Relaxed point defects in Hf5N4 (R-3m)

Each is one defect in a periodic cell, named by the atoms that it adds and removes. Nearby atoms may have rearranged, and its site needn't be the most stable one. Unless it was free, the lattice is the bulk crystal's, which may come from another functional.

Ti in place of one Hf atom (Hf44N36Ti, net moment 1.2 μB), relaxed in r2SCAN:
81
Lattice="-3.1906 3.6842 13.125 -7.9766 -4.6053 13.125 -1.5953 -0.9211 26.2499" pbc="T T T"
Ti 0 0 0
Hf -1.583 -0.914 2.631
Hf -3.196 -1.845 5.256
Hf -1.597 0.921 5.256
Hf -4.781 -2.76 7.869
N -3.19 -1.841 9.255
N -1.602 0.926 9.252
Hf -1.59 -0.918 10.459
N -4.782 -2.761 11.821
N -3.188 -0.004 11.823
Hf -6.401 -1.879 13.126
Hf -3.193 -1.843 13.134
Hf -1.618 0.961 13.125
N -6.376 -3.681 14.435
N -4.791 -0.918 14.422
N -1.589 -0.917 14.42
N -3.19 1.833 14.434
Hf -7.977 -2.778 15.759
Hf -4.784 -2.762 15.803
Hf -6.377 -0.004 15.787
Hf -3.193 -0.004 15.803
N -7.979 -4.606 17.001
N -6.392 -1.848 16.999
N -3.191 -1.842 17.012
N -4.786 0.931 16.998
Hf -6.383 -3.685 18.377
Hf -7.978 -0.919 18.387
Hf -4.792 -0.921 18.379
Hf -1.593 -0.92 18.382
Hf -3.192 1.84 18.381
Hf -7.979 -4.606 20.993
Hf -9.57 -1.842 20.994
Hf -6.378 -1.837 20.996
Hf -3.189 -1.841 20.998
Hf -4.787 0.923 20.988
N -6.381 -3.684 22.363
N -7.985 -0.916 22.377
N -4.775 -0.915 22.375
N -1.593 -0.92 22.374
N -3.189 1.834 22.377
Hf -7.972 -2.763 23.572
Hf -4.788 -2.764 23.572
Hf -6.38 -0.006 23.588
Hf -3.178 -0.007 23.616
N -9.564 -1.847 24.94
N -3.196 -1.845 24.94
N -4.789 0.925 24.948
N -7.983 -4.609 24.955
N -6.381 -1.836 24.953
Hf -6.379 -3.683 26.241
Hf -4.744 -0.922 26.249
Hf -3.168 1.803 26.25
Hf -8.018 -0.92 26.251
N -6.381 -0.006 27.547
N -7.974 -2.767 27.552
N -4.79 -2.766 27.554
N -3.198 0.005 27.559
Hf -7.982 -4.608 28.915
Hf -9.585 -1.835 28.884
Hf -6.383 -1.836 28.912
Hf -4.791 0.921 28.928
N -9.573 -3.676 30.123
N -6.382 -3.685 30.12
N -7.987 -0.927 30.124
N -4.777 -0.926 30.123
Hf -7.975 -2.765 31.512
Hf -6.384 -0.005 31.504
Hf -9.57 -3.683 34.119
Hf -7.97 -0.921 34.121
Hf -4.785 -0.923 34.113
N -7.977 -2.773 35.502
N -6.371 0.006 35.5
Hf -7.988 -4.612 36.744
Hf -9.57 -1.838 36.697
Hf -6.385 -1.838 36.713
Hf -4.786 0.936 36.741
N -9.573 -3.675 38.065
N -7.971 -0.924 38.078
Hf -6.361 0.037 39.374
N -9.574 -1.838 40.677
N -11.161 -2.768 43.248

Ti in place of one N atom (Hf45N35Ti), relaxed in r2SCAN:
81
Lattice="-3.1906 3.6842 13.125 -7.9766 -4.6053 13.125 -1.5953 -0.9211 26.2499" pbc="T T T"
Hf -1.557 -0.899 2.686
Hf -3.15 -1.819 5.235
Hf -3.2 -0.023 7.886
N -1.611 0.941 9.235
N -3.198 -1.846 9.252
Hf -1.593 -0.92 10.447
N -4.782 -2.761 11.811
N -3.189 -0.006 11.81
Hf -3.191 -1.842 13.092
Hf -7.977 -4.605 13.178
N -6.359 -3.671 14.405
N -4.781 -0.925 14.383
N -1.601 -0.924 14.383
N -3.189 1.814 14.406
Hf -4.786 -2.763 15.717
Hf -3.193 -0.007 15.717
Hf -7.978 -2.818 15.823
N -6.353 -1.765 16.943
N -3.194 -1.844 16.906
N -4.841 0.855 16.944
Hf -5.984 -3.455 18.338
Hf -3.19 1.376 18.337
Ti -7.981 -4.608 18.434
Hf -7.979 -0.967 18.361
Hf -4.741 -0.95 18.365
Hf -1.642 -0.948 18.364
Hf -6.39 -1.813 21.015
Hf -3.185 -1.839 20.988
Hf -4.81 0.924 21.011
Hf -7.979 -4.606 21.139
N -6.36 -3.672 22.339
N -7.982 -0.915 22.37
N -4.777 -0.925 22.354
N -1.597 -0.922 22.367
N -3.181 1.819 22.36
Hf -7.967 -2.762 23.595
Hf -4.794 -2.768 23.582
Hf -6.381 -0.005 23.563
Hf -3.19 0.005 23.575
N -7.993 -4.615 24.935
N -9.587 -1.832 24.931
N -6.383 -1.819 24.928
N -3.173 -1.832 24.926
N -4.791 0.925 24.935
Hf -9.56 -3.661 26.244
Hf -6.374 -3.68 26.206
Hf -4.773 -0.95 26.241
Hf -7.988 -0.946 26.242
N -7.99 -2.757 27.54
N -4.777 -2.758 27.545
N -6.382 0.006 27.508
N -3.214 0.016 27.531
Hf -4.793 0.922 28.842
Hf -7.969 -4.601 28.852
Hf -6.382 -1.851 28.851
Hf -9.62 -1.816 28.948
N -9.521 -3.749 30.065
N -6.381 -3.684 30.116
N -7.895 -0.936 30.068
N -4.87 -0.936 30.069
Hf -8.017 -2.742 31.486
Hf -6.383 0.053 31.49
Hf -3.594 0.233 31.462
Hf -9.544 -3.691 34.131
Hf -6.379 -3.683 34.088
Hf -7.955 -0.943 34.14
N -7.974 -2.771 35.495
N -6.38 0.01 35.478
Hf -7.973 -4.603 36.705
Hf -9.566 -1.835 36.72
Hf -6.385 -1.839 36.688
Hf -4.782 0.919 36.7
N -9.57 -3.703 38.056
N -7.957 -0.934 38.053
Hf -11.141 -2.764 39.369
Hf -8.004 -2.76 39.367
Hf -6.4 0.025 39.366
N -9.573 -1.857 40.665
Hf -7.984 -0.917 41.976
N -11.198 -2.687 43.19
Hf -11.159 -2.735 47.256

Ni in place of one Hf atom (Hf44N36Ni), relaxed in r2SCAN:
81
Lattice="-3.1906 3.6842 13.125 -7.9766 -4.6053 13.125 -1.5953 -0.9211 26.2499" pbc="T T T"
Hf -1.599 -0.923 2.686
Hf -3.192 -1.843 5.255
Hf -1.586 0.912 5.261
Hf -3.162 0.005 7.894
N -3.165 -1.827 9.242
N -1.646 0.952 9.297
Hf -1.563 -0.902 10.451
N -4.783 -2.761 11.832
N -3.199 -0.003 11.821
Hf -7.975 -4.604 13.139
Hf -3.179 -1.836 13.125
Hf -4.787 0.926 13.139
N -6.371 -3.678 14.44
N -4.782 -0.931 14.439
N -1.611 -0.93 14.443
N -3.191 1.835 14.441
Hf -7.978 -2.759 15.783
Hf -4.787 -2.764 15.809
Hf -6.386 0.002 15.794
Hf -3.187 0 15.804
N -7.972 -4.602 17.018
N -6.38 -1.843 17.012
N -3.193 -1.844 17.008
N -4.786 0.916 17.015
Hf -6.393 -3.691 18.385
Hf -4.782 -0.921 18.406
Hf -1.605 -0.926 18.403
Hf -3.194 1.854 18.386
Ni -7.969 -4.601 20.246
Hf -9.565 -1.869 21.022
Hf -6.39 -1.867 21.021
Hf -3.19 -1.842 21.003
Hf -4.767 0.943 21.019
N -6.332 -3.656 22.419
N -7.976 -0.951 22.364
N -4.782 -0.924 22.372
N -1.598 -0.922 22.368
N -3.189 1.783 22.422
Hf -7.973 -2.798 23.58
Hf -4.754 -2.745 23.621
Hf -6.385 0.002 23.57
Hf -3.191 -0.037 23.625
N -7.979 -4.607 24.922
N -9.58 -1.834 24.943
N -6.376 -1.832 24.947
N -4.793 0.915 24.946
N -3.189 -1.841 24.999
Hf -9.549 -3.692 26.252
Hf -6.402 -3.696 26.25
Hf -7.983 -0.933 26.253
Hf -4.782 -0.925 26.264
N -7.971 -2.752 27.568
N -4.79 -2.766 27.564
N -6.388 0.008 27.564
N -3.196 0.003 27.566
Hf -7.978 -4.606 28.897
Hf -9.569 -1.845 28.908
Hf -6.382 -1.847 28.919
Hf -4.784 0.925 28.929
N -9.571 -3.685 30.141
N -6.384 -3.686 30.134
N -7.977 -0.92 30.137
N -4.79 -0.918 30.14
Hf -7.975 -2.766 31.503
Hf -6.379 0.004 31.531
Hf -9.592 -3.665 34.147
Hf -6.379 -3.683 34.105
Hf -8.003 -0.916 34.146
N -8.002 -2.748 35.489
N -6.382 0.004 35.497
Hf -7.973 -4.603 36.696
Hf -9.6 -1.822 36.705
Hf -6.382 -1.846 36.695
Hf -4.818 0.94 36.75
N -9.568 -3.695 38.068
N -7.965 -0.921 38.072
Hf -7.99 -2.763 39.378
Hf -11.162 -2.739 39.377
N -9.559 -1.843 40.693
N -11.167 -2.761 43.266
Hf -9.574 -1.839 44.628

Ni in place of one N atom (Hf45N35Ni), relaxed in r2SCAN:
81
Lattice="-3.1906 3.6842 13.125 -7.9766 -4.6053 13.125 -1.5953 -0.9211 26.2499" pbc="T T T"
Hf -0.003 -0.002 0.03
Hf -3.167 -1.829 5.257
N -1.586 0.913 9.237
N -3.191 -1.842 9.254
Hf -1.588 -0.917 10.447
N -4.78 -2.76 11.812
N -3.187 -0.008 11.806
Hf -6.387 -1.864 13.124
Hf -3.193 -1.843 13.123
Hf -4.77 0.939 13.122
Hf -1.608 0.935 13.12
N -6.359 -3.671 14.427
N -4.794 -0.916 14.41
N -1.587 -0.916 14.409
N -3.191 1.815 14.427
Hf -4.789 -2.765 15.771
Hf -6.376 -0.005 15.784
Hf -3.19 0.001 15.766
N -6.358 -1.799 16.999
N -3.19 -1.842 16.967
N -4.813 0.882 16.996
Ni -7.976 -4.605 17.466
Hf -6.145 -3.548 18.424
Hf -7.976 -0.946 18.381
Hf -4.753 -0.941 18.396
Hf -1.626 -0.939 18.394
Hf -3.19 1.569 18.419
Hf -7.982 -4.608 20.907
Hf -9.571 -1.833 21.02
Hf -6.381 -1.831 21.025
Hf -3.188 -1.84 20.981
Hf -4.798 0.914 21.016
N -6.395 -3.692 22.356
N -7.978 -0.918 22.37
N -4.782 -0.92 22.369
N -1.597 -0.922 22.368
N -3.193 1.854 22.362
Hf -7.976 -2.77 23.563
Hf -4.781 -2.761 23.564
Hf -6.384 -0.001 23.588
Hf -3.187 -0.006 23.585
N -7.978 -4.606 24.936
N -9.568 -1.844 24.928
N -6.382 -1.842 24.94
N -3.194 -1.844 24.929
N -4.792 0.928 24.931
Hf -6.384 -3.686 26.236
Hf -7.998 -0.916 26.249
Hf -4.763 -0.916 26.247
Hf -3.185 1.824 26.245
N -7.958 -2.773 27.533
N -4.804 -2.774 27.534
N -6.381 -0.009 27.535
N -3.214 0.013 27.552
Hf -7.983 -4.609 28.908
Hf -9.558 -1.852 28.855
Hf -3.205 -1.851 28.857
Hf -6.383 -1.835 28.908
Hf -4.785 0.921 28.891
N -9.545 -3.726 30.123
N -6.38 -3.683 30.131
N -7.928 -0.923 30.124
N -4.834 -0.924 30.121
Hf -7.998 -2.75 31.505
Hf -6.382 0.039 31.521
Hf -3.427 0.137 31.544
Hf -9.563 -3.688 34.145
Hf -6.377 -3.682 34.112
Hf -4.798 -0.928 34.14
Hf -7.967 -0.926 34.15
N -7.975 -2.766 35.495
N -6.379 0.003 35.494
Hf -7.973 -4.603 36.718
Hf -9.577 -1.838 36.688
Hf -6.383 -1.845 36.713
Hf -4.789 0.927 36.71
N -9.571 -3.68 38.053
N -7.977 -0.922 38.065
N -9.571 -1.822 40.658
Hf -9.574 -3.667 41.98
N -11.19 -2.719 43.247

Co in place of one Hf atom (CoHf44N36, net moment 2.1 μB), relaxed in r2SCAN:
81
Lattice="-3.1906 3.6842 13.125 -7.9766 -4.6053 13.125 -1.5953 -0.9211 26.2499" pbc="T T T"
Hf 0 0 0.004
Hf -1.59 -0.918 2.695
Hf -3.191 -1.842 5.257
Hf -1.592 0.916 5.269
Hf -3.18 -0.002 7.881
N -3.169 -1.829 9.241
N -1.611 0.932 9.238
Hf -1.57 -0.906 10.447
N -4.784 -2.762 11.827
N -3.197 -0.001 11.812
Hf -3.18 -1.836 13.116
N -6.374 -3.68 14.436
N -4.78 -0.929 14.435
N -1.611 -0.93 14.439
N -3.191 1.837 14.436
Hf -7.976 -2.768 15.795
Hf -4.788 -2.764 15.803
Hf -6.383 0.003 15.79
Hf -3.186 0.001 15.798
N -6.378 -1.845 17.013
N -3.192 -1.843 17.003
N -4.781 0.917 17.015
N -7.97 -4.602 17.068
Hf -6.385 -3.687 18.395
Hf -4.782 -0.919 18.401
Hf -1.6 -0.924 18.398
Hf -3.193 1.847 18.394
Co -7.973 -4.603 20.736
Hf -9.569 -1.852 21.006
Hf -6.39 -1.847 21.009
Hf -3.192 -1.843 20.993
Hf -4.782 0.931 21.006
N -6.368 -3.677 22.357
N -7.979 -0.948 22.362
N -4.782 -0.925 22.365
N -1.6 -0.924 22.364
N -3.189 1.823 22.363
Hf -7.974 -2.791 23.581
Hf -4.763 -2.75 23.608
Hf -6.385 0 23.567
Hf -3.192 -0.03 23.608
N -7.981 -4.608 24.911
N -9.582 -1.835 24.934
N -6.377 -1.835 24.935
N -4.79 0.916 24.937
N -3.187 -1.84 24.968
Hf -9.544 -3.692 26.245
Hf -6.403 -3.697 26.242
Hf -7.981 -0.936 26.248
Hf -4.783 -0.93 26.253
N -7.975 -2.751 27.571
N -4.786 -2.763 27.564
N -6.385 0.009 27.56
N -3.195 0.002 27.561
Hf -7.978 -4.606 28.896
Hf -9.576 -1.839 28.92
Hf -6.38 -1.845 28.915
Hf -4.783 0.924 28.923
N -9.573 -3.684 30.141
N -6.382 -3.684 30.131
N -7.977 -0.917 30.138
N -4.787 -0.915 30.14
Hf -7.973 -2.766 31.503
Hf -6.378 0.003 31.526
Hf -9.579 -3.677 34.131
Hf -6.38 -3.684 34.108
Hf -7.985 -0.926 34.133
N -8.001 -2.752 35.487
N -6.383 0.005 35.49
Hf -7.974 -4.604 36.693
Hf -9.594 -1.826 36.706
Hf -6.383 -1.846 36.692
Hf -4.813 0.935 36.733
N -9.571 -3.697 38.059
N -7.968 -0.921 38.06
Hf -7.992 -2.76 39.373
Hf -11.16 -2.735 39.37
Hf -6.387 0.007 39.378
N -9.56 -1.846 40.696
N -11.167 -2.765 43.266
Hf -9.572 -1.838 44.628

Co in place of one N atom (CoHf45N35), relaxed in r2SCAN:
81
Lattice="-3.1906 3.6842 13.125 -7.9766 -4.6053 13.125 -1.5953 -0.9211 26.2499" pbc="T T T"
Hf -0.003 -0.002 0.032
Hf -1.595 -0.921 2.634
Hf -3.167 -1.829 5.257
N -1.585 0.913 9.231
N -3.19 -1.842 9.251
Hf -1.587 -0.916 10.444
N -4.785 -2.763 11.812
N -3.187 -0.003 11.806
Hf -6.383 -1.856 13.123
Hf -3.192 -1.843 13.123
Hf -4.774 0.931 13.121
Hf -1.602 0.927 13.118
N -6.362 -3.673 14.426
N -4.797 -0.915 14.412
N -1.585 -0.915 14.411
N -3.191 1.819 14.424
Hf -7.978 -2.763 15.755
Hf -4.785 -2.763 15.76
Hf -6.377 -0.003 15.781
Hf -3.19 -0.003 15.757
N -6.352 -1.793 16.999
N -3.19 -1.842 16.972
N -4.815 0.874 16.996
Co -7.975 -4.604 17.486
Hf -6.154 -3.553 18.404
Hf -7.977 -0.949 18.379
Hf -4.752 -0.941 18.405
Hf -1.627 -0.939 18.404
Hf -3.192 1.581 18.399
Hf -7.981 -4.608 20.882
Hf -9.574 -1.832 21.02
Hf -6.379 -1.83 21.023
Hf -3.188 -1.84 20.991
Hf -4.797 0.911 21.015
N -6.394 -3.692 22.353
N -7.977 -0.92 22.368
N -4.785 -0.921 22.373
N -1.595 -0.921 22.373
N -3.193 1.855 22.356
Hf -7.977 -2.772 23.562
Hf -4.781 -2.76 23.569
Hf -6.385 0 23.591
Hf -3.188 -0.005 23.583
N -7.978 -4.606 24.931
N -9.568 -1.843 24.932
N -6.383 -1.842 24.937
N -3.194 -1.844 24.935
N -4.787 0.926 24.931
Hf -6.384 -3.686 26.234
Hf -7.99 -0.916 26.248
Hf -4.772 -0.916 26.246
Hf -3.189 1.833 26.243
N -7.969 -2.767 27.533
N -4.793 -2.767 27.534
N -6.381 -0.013 27.537
N -3.211 0.011 27.549
Hf -7.982 -4.608 28.906
Hf -9.573 -1.843 28.88
Hf -6.382 -1.837 28.906
Hf -4.788 0.923 28.882
N -9.542 -3.734 30.123
N -6.38 -3.684 30.137
N -7.919 -0.921 30.124
N -4.842 -0.923 30.121
Hf -8.001 -2.75 31.504
Hf -6.382 0.04 31.53
Hf -3.417 0.13 31.524
Hf -9.564 -3.691 34.145
Hf -6.377 -3.682 34.111
Hf -7.965 -0.925 34.148
Hf -4.8 -0.925 34.14
N -7.976 -2.764 35.493
N -6.381 0.001 35.498
Hf -7.972 -4.603 36.716
Hf -9.579 -1.838 36.687
Hf -6.383 -1.846 36.716
Hf -4.789 0.926 36.708
N -9.571 -3.68 38.057
N -7.977 -0.923 38.062
N -9.571 -1.834 40.658
N -11.195 -2.713 43.248

Fe in place of one Hf atom (FeHf44N36, net moment 1.5 μB), relaxed in r2SCAN:
81
Lattice="-3.1906 3.6842 13.125 -7.9766 -4.6053 13.125 -1.5953 -0.9211 26.2499" pbc="T T T"
Hf -0.002 -0.001 0.003
Hf -1.592 -0.919 2.689
Hf -3.192 -1.843 5.254
Hf -1.587 0.915 5.274
Hf -3.175 -0.006 7.88
N -3.175 -1.833 9.239
N -1.609 0.93 9.24
Hf -1.571 -0.907 10.442
N -4.783 -2.762 11.825
N -3.193 -0.003 11.812
Hf -3.185 -1.839 13.118
N -6.375 -3.681 14.439
N -4.78 -0.927 14.434
N -1.606 -0.927 14.435
N -3.19 1.838 14.438
Hf -7.975 -2.765 15.792
Hf -4.787 -2.764 15.804
Hf -6.382 0.002 15.789
Hf -3.186 0.001 15.798
N -6.377 -1.847 17.014
N -3.192 -1.843 17.004
N -4.779 0.92 17.014
N -7.972 -4.603 17.052
Hf -6.389 -3.689 18.4
Hf -7.975 -0.916 18.379
Hf -4.782 -0.918 18.396
Hf -1.599 -0.923 18.392
Hf -3.192 1.853 18.399
Fe -7.994 -4.615 20.807
Hf -9.562 -1.857 21.008
Hf -6.395 -1.854 21.01
Hf -3.192 -1.843 20.984
Hf -4.784 0.938 21.005
N -6.368 -3.677 22.361
N -7.979 -0.941 22.362
N -4.787 -0.923 22.361
N -1.596 -0.921 22.358
N -3.189 1.826 22.365
Hf -7.973 -2.79 23.576
Hf -4.762 -2.749 23.602
Hf -6.387 0.001 23.571
Hf -3.192 -0.03 23.602
N -7.98 -4.607 24.918
N -9.579 -1.838 24.933
N -6.379 -1.837 24.935
N -4.79 0.92 24.937
N -3.187 -1.84 24.961
Hf -9.55 -3.688 26.244
Hf -6.397 -3.694 26.243
Hf -7.982 -0.93 26.249
Hf -4.779 -0.931 26.251
N -7.973 -2.756 27.567
N -4.786 -2.763 27.565
N -6.384 0.008 27.559
N -3.194 0.002 27.563
Hf -7.977 -4.606 28.904
Hf -9.573 -1.84 28.917
Hf -6.38 -1.844 28.914
Hf -4.783 0.924 28.923
N -9.574 -3.682 30.141
N -6.38 -3.684 30.129
N -7.978 -0.915 30.139
N -4.783 -0.915 30.139
Hf -7.972 -2.765 31.504
Hf -6.377 0.002 31.521
Hf -9.58 -3.669 34.133
Hf -6.381 -3.684 34.107
Hf -7.993 -0.927 34.135
N -7.996 -2.755 35.487
N -6.383 0 35.486
Hf -7.973 -4.603 36.698
Hf -9.593 -1.826 36.701
Hf -6.383 -1.848 36.696
Hf -4.812 0.935 36.727
N -9.572 -3.693 38.058
N -7.971 -0.922 38.06
Hf -7.987 -2.763 39.374
Hf -11.16 -2.742 39.369
Hf -6.386 0.011 39.376
N -9.564 -1.843 40.692
N -11.166 -2.767 43.266

Fe in place of one N atom (FeHf45N35), relaxed in r2SCAN:
81
Lattice="-3.1906 3.6842 13.125 -7.9766 -4.6053 13.125 -1.5953 -0.9211 26.2499" pbc="T T T"
Hf -0.002 -0.001 0.034
Hf -1.582 -0.913 2.66
Hf -3.163 -1.826 5.258
Hf -4.781 -2.76 7.866
N -3.189 -1.841 9.25
N -1.585 0.914 9.225
Hf -1.584 -0.914 10.44
N -4.788 -2.764 11.813
N -3.186 0.001 11.806
Hf -6.382 -1.848 13.123
Hf -3.192 -1.843 13.121
Hf -4.781 0.926 13.122
Hf -1.594 0.922 13.116
N -6.364 -3.674 14.423
N -4.798 -0.914 14.414
N -1.585 -0.915 14.411
N -3.191 1.821 14.421
Hf -4.781 -2.76 15.749
Hf -3.189 -0.007 15.746
Hf -7.978 -2.779 15.779
Hf -6.381 -0.002 15.777
N -6.346 -1.785 16.995
N -3.191 -1.842 16.973
N -4.819 0.864 16.993
Fe -7.974 -4.604 17.538
Hf -6.144 -3.547 18.388
Hf -7.979 -0.958 18.378
Hf -4.751 -0.942 18.413
Hf -1.629 -0.94 18.413
Hf -3.193 1.57 18.384
Hf -7.979 -4.607 20.843
Hf -6.376 -1.828 21.021
Hf -3.188 -1.841 21.003
Hf -4.795 0.909 21.016
N -6.392 -3.69 22.35
N -7.976 -0.921 22.367
N -4.786 -0.921 22.377
N -1.593 -0.92 22.379
N -3.192 1.855 22.35
Hf -7.976 -2.774 23.56
Hf -4.78 -2.76 23.575
Hf -6.385 0.001 23.592
Hf -3.188 -0.005 23.581
N -7.977 -4.606 24.923
N -9.57 -1.843 24.934
N -6.384 -1.842 24.933
N -3.191 -1.842 24.941
N -4.782 0.925 24.93
Hf -6.385 -3.686 26.23
Hf -7.983 -0.919 26.248
Hf -4.78 -0.919 26.247
Hf -3.189 1.842 26.241
N -7.977 -2.763 27.534
N -4.785 -2.763 27.535
N -6.381 -0.014 27.538
N -3.209 0.01 27.546
Hf -7.98 -4.607 28.902
Hf -9.586 -1.836 28.904
Hf -6.383 -1.841 28.902
Hf -4.792 0.926 28.871
N -9.54 -3.743 30.12
N -6.381 -3.684 30.148
N -7.91 -0.919 30.12
N -4.852 -0.921 30.118
Hf -8.01 -2.747 31.503
Hf -6.382 0.041 31.538
Hf -3.428 0.134 31.509
Hf -9.564 -3.695 34.146
Hf -7.962 -0.923 34.145
Hf -4.801 -0.923 34.141
N -7.976 -2.762 35.492
N -6.382 0 35.502
Hf -7.97 -4.602 36.716
Hf -9.581 -1.836 36.685
Hf -6.382 -1.846 36.717
Hf -4.789 0.926 36.706
N -9.571 -3.682 38.059
N -7.978 -0.924 38.058
N -9.572 -1.843 40.659
N -11.202 -2.706 43.245
Hf -11.172 -2.751 47.271
